Relaxed point defects in Zr6In2N (Fm-3m)

Each is one defect in a periodic cell, named by the atoms that it adds and removes. Nearby atoms may have rearranged, and its site needn't be the most stable one. Unless it was free, the lattice is the bulk crystal's, which may come from another functional.

One interstitial N atom (In16N9Zr48, net moment 2.4 μB), relaxed in r2SCAN with the lattice free:
73
Lattice="-9.0081 0 9.0081 0 -9.0081 9.0081 18.0162 18.0162 -18.0163" pbc="T T T"
In 15.752 11.262 -11.252
Zr 13.509 13.505 -11.282
In 11.265 15.749 -11.252
N 9.005 9.001 -8.984
Zr 13.509 11.232 -9.008
Zr 11.235 13.505 -9.008
N 13.509 13.505 -9.008
Zr 9.005 9.001 -6.761
Zr 13.507 9.001 -6.793
In 11.265 11.262 -6.765
Zr 9.005 13.504 -6.793
N 9.005 4.521 -4.504
Zr 9.005 6.745 -4.504
Zr 13.507 6.712 -4.504
N 4.525 9.001 -4.504
Zr 6.748 9.001 -4.504
N 9.005 9.001 -4.504
Zr 11.261 9.001 -4.504
N 13.485 9.001 -4.504
Zr 9.005 11.258 -4.504
Zr 6.716 13.504 -4.504
N 9.005 13.481 -4.504
Zr 4.501 4.497 -2.274
In 2.257 2.254 -2.244
Zr 9.005 4.499 -2.216
In 6.744 6.741 -2.244
Zr 4.502 9.001 -2.216
Zr 9.005 9.001 -2.248
Zr 4.501 2.223 0
Zr 9.005 2.282 0.001
Zr 2.227 4.497 0
N 4.501 4.497 0
Zr 6.774 4.497 0
Zr 9.005 6.712 -0.002
Zr 4.501 6.771 0
Zr 2.285 9.001 0.001
Zr 6.716 9.001 -0.002
N 9.005 9.001 -0.024
Zr 4.502 -0.007 2.215
In 6.744 2.254 2.243
Zr -0.003 4.499 2.215
In 2.257 6.741 2.243
Zr -0.003 -0.007 2.251
In 2.248 2.244 2.253
Zr 4.501 4.497 2.274
In 6.753 6.75 2.253
Zr -0.003 -2.26 4.504
Zr 4.502 -2.296 4.504
Zr -2.257 -0.007 4.504
Zr 2.25 -0.007 4.504
Zr -0.003 2.246 4.504
Zr 4.502 2.282 4.504
Zr -2.292 4.499 4.504
Zr 2.285 4.499 4.504
Zr -0.003 -4.513 6.793
In -2.255 -2.258 6.755
In 2.248 -2.258 6.755
Zr -4.509 -0.007 6.793
Zr -0.003 -0.007 6.757
In -2.255 2.244 6.755
In 2.248 2.244 6.755
Zr -0.003 -6.726 9.006
Zr -2.234 -4.511 9.008
Zr -0.003 -2.296 9.01
Zr -4.507 -2.237 9.008
Zr -6.723 -0.007 9.006
Zr -2.292 -0.007 9.01
In -2.255 -6.764 11.261
Zr -4.507 -4.511 11.282
In -6.76 -2.258 11.261
In -2.264 -2.268 11.251
Zr -4.509 -6.726 13.512
Zr -6.723 -4.513 13.512
